Cubic FrAlO2 from first principles

This crystal was derived from FrInO2 (I-42d; itself a constructed crystal) by replacing In by Al.

How was it computed?
Our DFT code relaxed the cell in PBEsol, with our DFT code's soft PAW datasets, plane waves to 480 eV, Gaussian smearing of 0.02 eV. A copy was also relaxed with the hybrid HSE06 (our DFT code) and the machine-learned potential PET-MAD-S 1.6+D3(BJ).

Computing times, on virtual CPUs of a shared AMD EPYC server
Method | k-points | One run
PBEsol (our DFT code) | 6×6×6 | 15 s on 1 CPU
r2SCAN (our DFT code) | 6×6×6 | 18 s on 1 CPU
TASK (VASP) | 6×6×6 | not given
r2SCAN0 (our DFT code) | 3×3×3 | 45 s on 1 CPU
HSE06 (our DFT code) | 3×3×3 | 34 s on 1 CPU
PET-MAD-S 1.6+D3(BJ) | n/a | under 1 s on 1 CPU
One run is the wall time to compute the 8-atom cell from scratch, at fixed geometry with those k-points, plus any analysis of its bands, orbitals and charges, which differs between methods. Semilocal runs correct the energies, forces and stresses of r2SCAN0 (our DFT code) and HSE06 (our DFT code) for a coarse k-mesh, and a single run's time leaves them out.

The HSE06 k-mesh is coarse, which can put its gap about 0.05 eV off.

Where are the atoms?
The crystal is cubic (Fd-3m). Its primitive cell in POSCAR format:
FrAlO2
1.0
-2.8908 4.0882 -2.8908
2.8908 4.0882 2.8908
2.8908 -4.0882 -2.8908
O Al Fr
4 2 2
Direct
0.375 0.625 0.75
0.375 0.125 0.75
0.875 0.625 0.25
0.375 0.625 0.25
0.5 0.5 0
0.25 0.75 0.5
0 0 0
0.75 0.25 0.5

What does the calculation predict?
Property | PBEsol | HSE06 | PET-MAD-S 1.6+D3(BJ)
Band gap (eV) | 3.94 | 5.64 | n/a
Formation energy (eV/atom) | −2.502 | −2.511 | n/a
Volume per atom (Å³) | 17.08 | 17.18 | 17.32
Mean static permittivity | 13.3 | n/a | n/a
Bulk modulus (GPa) | 98 | 100 | 113
Harmonic-mean electron mass (m_e) | 0.265 | 0.275 | n/a

In PBEsol the gap is nearly direct; the valence edge is mainly O p; the conduction edge is mainly Fr s and O s. r2SCAN0 typically makes a semiconductor's gap 0.7 eV too wide. The hybrid r2SCAN0 in our DFT code disagrees on the band gap, giving 7.06 eV.

What is known of its stability?
At 0 K, PBEsol finds no imaginary vibration at the zone centre.